Relaxed structures from a DFT study of the reaction Si* + 2 Ga(CH3)3(g) → [2 Ga in Si's place, with 2 CH3 adsorbed]* + Si(CH3)4(g) at a top Si atom (originally bonded to 4 O) on amorphous SiO2 with 1.4 free OH per nm²

They can include metastable forms and reference structures, such as a clean host or a free molecule. Learned potentials proposed many of the starting structures, and made any amorphous part.

A slab (C2Ga2H14O58Si28), relaxed in r2SCAN+rVV10 with the first 34 atoms held:
104
Lattice="12.0481 0 0 -0.1842 12.0409 0 0 0 30" pbc="T T F"
H 6.495 8.504 6
H 1.397 2.37 6.221
H 5.891 4.253 6.189
H 11.44 11.547 6.235
O 0.269 11.591 6.618
O 0.771 2.226 6.933
O 8.161 3.645 7.092
H 10.633 4.226 7.212
Si 6.606 3.958 7.436
Si 6.571 8.685 7.449
Si 0.771 0.764 7.654
O 7.192 10.182 7.744
H 2.94 4.14 7.884
Si 9.444 3.98 8.027
O 5.941 2.668 8.148
O 7.549 7.546 8.092
O 5.076 8.57 8.086
O 2.237 0.405 8.21
O 6.488 5.182 8.481
O 9.145 0.083 8.704
O 11.695 0.874 8.784
O 9.067 5.368 8.81
O 3.884 10.753 8.875
O 9.703 2.679 8.951
Si 7.654 6.183 8.968
Si 7.948 10.878 9.001
Si 3.326 0.06 9.346
Si 10.2 1.178 9.301
Si 4.285 9.267 9.312
O 8.806 9.659 9.647
O 2.968 8.441 9.835
O 6.863 11.426 10.101
O 5.329 9.28 10.562
O 2.308 11.819 10.685
Si 2.935 4.265 9.377
Si 5.342 2.511 9.63
O 3.047 5.858 9.561
O 4.502 1.13 9.66
O 4.295 3.664 10.017
O 1.695 3.6 10.236
O 7.368 6.451 10.536
O 6.65 2.729 10.553
Si 2.872 7.041 10.621
O 10.4 1.017 10.887
Si 9.226 9.541 11.227
O 1.435 6.811 11.316
O 10.751 9.989 11.49
O 9.216 3.206 11.734
O 4.121 7.138 11.671
Si 7.159 11.655 11.674
Si 7.7 2.613 11.758
Si 1.327 3.243 11.799
O 9.028 8.032 11.773
O 8.03 1.044 11.875
O 11.799 2.943 12.035
Si 7.731 7.09 11.964
Si 5.043 8.452 11.954
Si 10.406 2.115 12.077
O 8.197 10.484 12.068
Si 2.079 0.256 12.183
O 2.127 1.893 12.261
O 6.475 7.969 12.522
O 0.384 11.799 12.494
O 1.705 4.566 12.699
O 5.918 11.8 12.71
Si 1.149 6.125 12.761
Si 11.508 10.506 12.838
O 4.348 9.393 13.048
O 6.989 3.217 13.05
O 7.993 5.981 13.105
O 11.644 6.101 13.182
O 2.891 11.634 13.284
O 0.434 9.328 13.362
O 10.166 1.343 13.483
O 1.963 7.116 13.792
O 10.352 10.877 13.918
Si 3.67 10.442 14.074
Si 6.379 0.096 14.315
Si 9.644 0.114 14.461
Si 1.286 8.465 14.454
O 7.814 11.807 14.5
Si 7.24 3.025 14.636
Si 7.802 5.91 14.718
H 6.592 7.766 14.704
O 6.308 1.656 14.893
Ga 11.208 6.36 14.918
O 2.538 9.508 14.885
O 4.93 11.202 14.903
H 0.035 4.063 15.13
O 8.745 2.825 15.18
O 6.947 4.577 15.175
O 9.347 5.816 15.348
O 7.119 7.242 15.316
O 0.166 7.817 15.485
O 11.505 4.606 15.678
C 10.169 0.363 16.21
Ga 9.691 4.052 16.177
H 11.154 0.835 16.254
H 10.07 11.429 16.694
H 9.46 0.966 16.772
C 9.575 3.958 18.101
H 8.531 3.964 18.411
H 10.039 3.039 18.458
H 10.088 4.807 18.552

A slab (C2Ga2H14O58Si28), relaxed in r2SCAN+rVV10 with the first 34 atoms held:
104
Lattice="12.0481 0 0 -0.1842 12.0409 0 0 0 30" pbc="T T F"
H 6.495 8.504 6
H 1.397 2.37 6.221
H 5.891 4.253 6.189
H 11.44 11.547 6.235
O 0.269 11.591 6.618
O 0.771 2.226 6.933
O 8.161 3.645 7.092
H 10.633 4.226 7.212
Si 6.606 3.958 7.436
Si 6.571 8.685 7.449
Si 0.771 0.764 7.654
O 7.192 10.182 7.744
H 2.94 4.14 7.884
Si 9.444 3.98 8.027
O 5.941 2.668 8.148
O 7.549 7.546 8.092
O 5.076 8.57 8.086
O 2.237 0.405 8.21
O 6.488 5.182 8.481
O 9.145 0.083 8.704
O 11.695 0.874 8.784
O 9.067 5.368 8.81
O 3.884 10.753 8.875
O 9.703 2.679 8.951
Si 7.654 6.183 8.968
Si 7.948 10.878 9.001
Si 3.326 0.06 9.346
Si 10.2 1.178 9.301
Si 4.285 9.267 9.312
O 8.806 9.659 9.647
O 2.968 8.441 9.835
O 6.863 11.426 10.101
O 5.329 9.28 10.562
O 2.308 11.819 10.685
Si 2.925 4.286 9.39
Si 5.332 2.517 9.621
O 2.984 5.878 9.589
O 4.488 1.141 9.66
O 4.299 3.685 10.011
O 1.695 3.651 10.279
O 6.672 2.692 10.5
O 7.345 6.451 10.535
Si 2.84 7.059 10.658
O 10.406 1.048 10.893
Si 9.226 9.488 11.234
O 1.428 6.87 11.428
O 10.759 9.913 11.539
Si 7.664 2.563 11.744
O 4.128 7.128 11.665
Si 7.179 11.619 11.667
O 9.157 3.222 11.779
Si 1.296 3.32 11.84
O 8.995 7.977 11.797
O 8.05 1.008 11.863
Si 5.027 8.457 11.942
O 11.756 3.03 11.997
Si 7.663 7.057 11.993
Si 10.395 2.162 12.07
O 8.213 10.449 12.069
Si 2.11 0.306 12.178
O 2.078 1.94 12.264
O 6.461 8.022 12.53
O 0.444 11.764 12.497
O 5.933 11.738 12.689
O 1.634 4.64 12.768
Si 1.201 6.235 12.926
Si 11.534 10.51 12.851
O 6.829 3.088 12.986
O 4.281 9.426 12.964
O 7.752 5.921 13.135
O 2.994 11.757 13.256
O 10.151 1.431 13.496
O 0.42 9.311 13.457
O 11.752 6.293 13.561
O 2.123 7.255 13.836
O 10.374 10.966 13.889
Si 3.756 10.531 14.012
Si 6.393 0.021 14.291
Si 9.655 0.183 14.464
Si 1.515 8.619 14.535
H 8.808 8.557 14.478
O 7.831 11.835 14.488
Si 6.902 2.899 14.587
Si 7.389 5.709 14.736
H 6.41 7.701 14.735
O 6.056 1.525 14.846
H 11.776 4.473 14.752
Ga 11.128 7.547 14.758
O 2.665 9.707 14.905
O 5.027 11.091 14.9
O 6.458 4.387 15.071
O 8.392 2.623 15.167
O 11.385 3.699 15.187
Ga 9.648 3.883 15.205
O 6.613 6.984 15.341
C 9.497 8.395 15.304
O 8.849 5.466 15.416
O 0.547 8.136 15.714
H 9.807 9.356 15.706
H 9.02 7.8 16.076
C 10.199 0.459 16.2
H 11.105 1.071 16.209
H 10.26 11.548 16.674
H 9.436 0.95 16.8

A slab (C2Ga2H14O58Si28), relaxed in r2SCAN+rVV10 with the first 34 atoms held:
104
Lattice="12.0481 0 0 -0.1842 12.0409 0 0 0 30" pbc="T T F"
H 6.495 8.504 6
H 1.397 2.37 6.221
H 5.891 4.253 6.189
H 11.44 11.547 6.235
O 0.269 11.591 6.618
O 0.771 2.226 6.933
O 8.161 3.645 7.092
H 10.633 4.226 7.212
Si 6.606 3.958 7.436
Si 6.571 8.685 7.449
Si 0.771 0.764 7.654
O 7.192 10.182 7.744
H 2.94 4.14 7.884
Si 9.444 3.98 8.027
O 5.941 2.668 8.148
O 7.549 7.546 8.092
O 5.076 8.57 8.086
O 2.237 0.405 8.21
O 6.488 5.182 8.481
O 9.145 0.083 8.704
O 11.695 0.874 8.784
O 9.067 5.368 8.81
O 3.884 10.753 8.875
O 9.703 2.679 8.951
Si 7.654 6.183 8.968
Si 7.948 10.878 9.001
Si 3.326 0.06 9.346
Si 10.2 1.178 9.301
Si 4.285 9.267 9.312
O 8.806 9.659 9.647
O 2.968 8.441 9.835
O 6.863 11.426 10.101
O 5.329 9.28 10.562
O 2.308 11.819 10.685
Si 2.918 4.286 9.393
Si 5.333 2.519 9.623
O 2.954 5.878 9.61
O 4.487 1.144 9.659
O 4.296 3.688 10.01
O 1.683 3.645 10.276
O 6.675 2.692 10.503
O 7.344 6.461 10.53
Si 2.826 7.068 10.673
O 10.429 1.058 10.896
Si 9.234 9.491 11.233
O 1.422 6.881 11.473
O 10.771 9.923 11.513
Si 7.682 2.563 11.74
O 4.117 7.135 11.675
Si 7.186 11.623 11.663
O 9.178 3.215 11.783
Si 1.313 3.325 11.845
O 8.998 7.985 11.798
O 8.073 1.007 11.851
Si 5.03 8.459 11.941
Si 7.67 7.061 11.989
Si 10.409 2.155 12.087
O 11.774 3.031 12.064
O 8.219 10.454 12.066
Si 2.106 0.318 12.172
O 2.103 1.953 12.261
O 6.458 8.011 12.534
O 0.419 11.823 12.484
O 5.929 11.76 12.668
O 1.692 4.642 12.765
Si 11.554 10.518 12.822
O 4.286 9.444 12.948
O 6.855 3.085 12.986
Si 1.247 6.23 12.971
O 7.765 5.901 13.103
O 2.995 11.776 13.246
O 0.536 9.39 13.371
O 10.173 1.427 13.531
O 11.849 6.22 13.729
O 2.145 7.282 13.873
O 10.376 10.926 13.869
Si 3.776 10.557 13.994
Si 6.388 0.041 14.27
Si 9.653 0.135 14.453
Si 1.538 8.701 14.478
O 7.823 11.847 14.459
Si 6.888 2.9 14.587
Si 7.439 5.673 14.702
O 6.016 1.536 14.82
H 6.483 7.677 14.755
H 0.076 3.976 14.935
O 2.703 9.746 14.904
O 5.043 11.102 14.887
O 6.442 4.401 15.043
O 8.338 2.577 15.216
Ga 9.706 3.713 15.387
O 8.882 5.322 15.353
Ga 11.605 6.939 15.382
O 6.832 7.015 15.358
H 11.829 2.413 15.714
C 11.573 3.467 15.727
O 0.643 8.305 15.749
C 10.146 0.253 16.222
H 11.223 0.389 16.334
H 9.817 6.171 16.513
H 11.825 3.91 16.69
H 9.722 11.328 16.676
H 9.616 1.02 16.782
O 10.673 6.536 16.798

A slab (C2Ga2H14O58Si28), relaxed in r2SCAN+rVV10 with the first 34 atoms held:
104
Lattice="12.0481 0 0 -0.1842 12.0409 0 0 0 30" pbc="T T F"
H 6.495 8.504 6
H 1.397 2.37 6.221
H 5.891 4.253 6.189
H 11.44 11.547 6.235
O 0.269 11.591 6.618
O 0.771 2.226 6.933
O 8.161 3.645 7.092
H 10.633 4.226 7.212
Si 6.606 3.958 7.436
Si 6.571 8.685 7.449
Si 0.771 0.764 7.654
O 7.192 10.182 7.744
H 2.94 4.14 7.884
Si 9.444 3.98 8.027
O 5.941 2.668 8.148
O 7.549 7.546 8.092
O 5.076 8.57 8.086
O 2.237 0.405 8.21
O 6.488 5.182 8.481
O 9.145 0.083 8.704
O 11.695 0.874 8.784
O 9.067 5.368 8.81
O 3.884 10.753 8.875
O 9.703 2.679 8.951
Si 7.654 6.183 8.968
Si 7.948 10.878 9.001
Si 3.326 0.06 9.346
Si 10.2 1.178 9.301
Si 4.285 9.267 9.312
O 8.806 9.659 9.647
O 2.968 8.441 9.835
O 6.863 11.426 10.101
O 5.329 9.28 10.562
O 2.308 11.819 10.685
Si 2.93 4.266 9.381
Si 5.332 2.507 9.614
O 3.029 5.86 9.566
O 4.497 1.129 9.659
O 4.294 3.663 10.022
O 1.681 3.61 10.233
O 6.696 2.679 10.453
O 7.349 6.439 10.535
Si 2.87 7.042 10.63
O 10.319 1.011 10.892
Si 9.202 9.541 11.252
O 1.46 6.809 11.373
O 10.707 9.998 11.587
Si 7.633 2.617 11.737
O 4.129 7.126 11.667
Si 7.121 11.637 11.688
Si 1.29 3.241 11.79
O 9.152 3.194 11.787
O 9.001 8.014 11.755
Si 5.044 8.445 11.949
O 7.921 1.05 11.984
O 11.762 2.917 11.989
Si 7.706 7.065 11.974
Si 10.362 2.106 12.086
O 8.173 10.483 12.099
Si 2.076 0.289 12.16
O 2.129 1.917 12.246
O 0.379 11.835 12.397
O 6.464 7.958 12.536
O 1.653 4.546 12.711
O 5.838 11.711 12.687
Si 1.142 6.099 12.802
Si 11.693 10.45 12.802
O 6.749 3.286 12.892
O 0.786 9.276 12.962
O 4.3 9.377 13.021
O 7.969 5.937 13.096
O 11.623 6.137 13.163
O 2.869 11.659 13.272
O 10.134 1.297 13.48
O 1.955 7.036 13.889
Si 3.637 10.449 14.03
O 10.971 10.674 14.218
Si 6.183 0.124 14.274
Si 1.378 8.514 14.276
Si 6.899 2.98 14.467
Ga 10.66 6.786 14.501
O 7.61 11.987 14.621
Si 9.096 1.018 14.726
O 5.872 1.698 14.697
Si 7.918 5.695 14.72
O 9.589 8.308 14.682
O 8.356 2.461 14.893
O 2.542 9.526 14.873
O 4.842 11.172 14.916
H 8.696 8.087 15.032
O 6.881 4.478 15.124
H 6.458 7.367 15.099
O 9.457 5.593 15.206
O 0.067 8.168 15.237
O 7.315 7.067 15.417
Ga 10.753 9.527 15.588
H 11.006 0.222 16.074
C 10.08 0.761 16.255
H 10.344 1.764 16.6
H 9.515 0.275 17.048
C 10.423 9.741 17.473
H 9.386 10.02 17.653
H 11.07 10.494 17.917
H 10.615 8.781 17.954

A slab (C2Ga2H14O58Si28), relaxed in r2SCAN+rVV10 with the first 34 atoms held:
104
Lattice="12.0481 0 0 -0.1842 12.0409 0 0 0 30" pbc="T T F"
H 6.495 8.504 6
H 1.397 2.37 6.221
H 5.891 4.253 6.189
H 11.44 11.547 6.235
O 0.269 11.591 6.618
O 0.771 2.226 6.933
O 8.161 3.645 7.092
H 10.633 4.226 7.212
Si 6.606 3.958 7.436
Si 6.571 8.685 7.449
Si 0.771 0.764 7.654
O 7.192 10.182 7.744
H 2.94 4.14 7.884
Si 9.444 3.98 8.027
O 5.941 2.668 8.148
O 7.549 7.546 8.092
O 5.076 8.57 8.086
O 2.237 0.405 8.21
O 6.488 5.182 8.481
O 9.145 0.083 8.704
O 11.695 0.874 8.784
O 9.067 5.368 8.81
O 3.884 10.753 8.875
O 9.703 2.679 8.951
Si 7.654 6.183 8.968
Si 7.948 10.878 9.001
Si 3.326 0.06 9.346
Si 10.2 1.178 9.301
Si 4.285 9.267 9.312
O 8.806 9.659 9.647
O 2.968 8.441 9.835
O 6.863 11.426 10.101
O 5.329 9.28 10.562
O 2.308 11.819 10.685
Si 2.93 4.266 9.381
Si 5.333 2.507 9.614
O 3.029 5.86 9.566
O 4.497 1.129 9.659
O 4.294 3.662 10.022
O 1.681 3.61 10.234
O 6.697 2.678 10.452
O 7.348 6.438 10.535
Si 2.871 7.042 10.63
O 10.319 1.011 10.892
Si 9.202 9.54 11.252
O 1.461 6.809 11.374
O 10.708 9.997 11.586
Si 7.633 2.616 11.737
O 4.13 7.126 11.667
Si 7.122 11.636 11.688
Si 1.291 3.241 11.791
O 9.151 3.193 11.788
O 9.002 8.012 11.754
Si 5.044 8.446 11.949
O 7.921 1.05 11.985
O 11.762 2.918 11.99
Si 7.705 7.065 11.974
Si 10.362 2.106 12.086
O 8.175 10.483 12.099
Si 2.076 0.289 12.16
O 2.129 1.917 12.247
O 0.379 11.835 12.397
O 6.464 7.96 12.534
O 1.655 4.546 12.712
O 5.84 11.709 12.688
Si 1.143 6.099 12.803
Si 11.693 10.449 12.802
O 6.746 3.286 12.89
O 0.785 9.276 12.963
O 4.299 9.377 13.02
O 7.966 5.938 13.097
O 11.623 6.134 13.164
O 2.869 11.659 13.273
O 10.134 1.298 13.48
O 1.953 7.036 13.892
Si 3.637 10.448 14.03
O 10.97 10.675 14.216
Si 6.183 0.123 14.275
Si 1.376 8.514 14.278
Si 6.895 2.979 14.465
Ga 10.655 6.781 14.498
O 7.611 11.987 14.624
Si 9.095 1.021 14.726
O 5.871 1.697 14.696
Si 7.914 5.693 14.722
O 9.587 8.304 14.672
O 8.353 2.463 14.89
O 2.542 9.526 14.874
O 4.842 11.171 14.916
H 8.694 8.089 15.022
O 6.875 4.478 15.122
H 6.444 7.351 15.134
O 9.454 5.589 15.205
O 0.065 8.17 15.24
O 7.315 7.063 15.424
Ga 10.748 9.524 15.584
H 10.975 0.184 16.098
C 10.08 0.778 16.256
H 10.399 1.781 16.551
H 9.495 0.361 17.074
C 10.387 9.745 17.462
H 9.36 10.07 17.618
H 10.525 8.776 17.943
H 11.057 10.467 17.924

A slab (C2Ga2H14O58Si28), relaxed in r2SCAN+rVV10 with the first 34 atoms held:
104
Lattice="12.0481 0 0 -0.1842 12.0409 0 0 0 30" pbc="T T F"
H 6.495 8.504 6
H 1.397 2.37 6.221
H 5.891 4.253 6.189
H 11.44 11.547 6.235
O 0.269 11.591 6.618
O 0.771 2.226 6.933
O 8.161 3.645 7.092
H 10.633 4.226 7.212
Si 6.606 3.958 7.436
Si 6.571 8.685 7.449
Si 0.771 0.764 7.654
O 7.192 10.182 7.744
H 2.94 4.14 7.884
Si 9.444 3.98 8.027
O 5.941 2.668 8.148
O 7.549 7.546 8.092
O 5.076 8.57 8.086
O 2.237 0.405 8.21
O 6.488 5.182 8.481
O 9.145 0.083 8.704
O 11.695 0.874 8.784
O 9.067 5.368 8.81
O 3.884 10.753 8.875
O 9.703 2.679 8.951
Si 7.654 6.183 8.968
Si 7.948 10.878 9.001
Si 3.326 0.06 9.346
Si 10.2 1.178 9.301
Si 4.285 9.267 9.312
O 8.806 9.659 9.647
O 2.968 8.441 9.835
O 6.863 11.426 10.101
O 5.329 9.28 10.562
O 2.308 11.819 10.685
Si 2.93 4.266 9.381
Si 5.333 2.507 9.614
O 3.029 5.859 9.566
O 4.497 1.129 9.659
O 4.294 3.663 10.022
O 1.682 3.609 10.233
O 6.697 2.678 10.452
O 7.35 6.438 10.536
Si 2.87 7.042 10.63
O 10.319 1.011 10.892
Si 9.202 9.541 11.252
O 1.46 6.809 11.372
O 10.709 9.998 11.586
Si 7.633 2.617 11.737
O 4.129 7.126 11.667
Si 7.122 11.637 11.688
Si 1.291 3.241 11.79
O 9.152 3.193 11.788
O 9.002 8.013 11.755
Si 5.044 8.445 11.949
O 7.92 1.05 11.985
O 11.763 2.916 11.989
Si 7.706 7.065 11.975
Si 10.363 2.106 12.086
O 8.174 10.484 12.099
Si 2.077 0.289 12.16
O 2.13 1.916 12.247
O 0.379 11.835 12.397
O 6.464 7.959 12.534
O 1.654 4.546 12.711
O 5.839 11.71 12.688
Si 1.142 6.098 12.801
Si 11.693 10.449 12.801
O 6.748 3.288 12.89
O 0.786 9.277 12.962
O 4.299 9.377 13.021
O 7.969 5.939 13.099
O 11.623 6.134 13.162
O 2.869 11.658 13.273
O 10.134 1.297 13.48
O 1.953 7.035 13.889
Si 3.637 10.448 14.03
O 10.969 10.672 14.216
Si 6.183 0.123 14.274
Si 1.377 8.513 14.276
Si 6.898 2.98 14.465
Ga 10.658 6.783 14.498
O 7.61 11.988 14.623
Si 9.096 1.02 14.725
O 5.872 1.698 14.696
Si 7.919 5.692 14.723
O 9.587 8.302 14.679
O 8.355 2.462 14.89
O 2.541 9.526 14.874
O 4.842 11.172 14.917
H 8.695 8.081 15.032
O 6.878 4.478 15.123
H 6.45 7.351 15.148
O 9.459 5.587 15.205
O 0.066 8.168 15.237
O 7.323 7.062 15.431
Ga 10.75 9.524 15.585
H 10.98 0.187 16.094
C 10.081 0.773 16.255
H 10.392 1.776 16.557
H 9.499 0.346 17.07
C 10.399 9.745 17.465
H 9.373 10.071 17.626
H 10.537 8.776 17.945
H 11.072 10.466 17.925
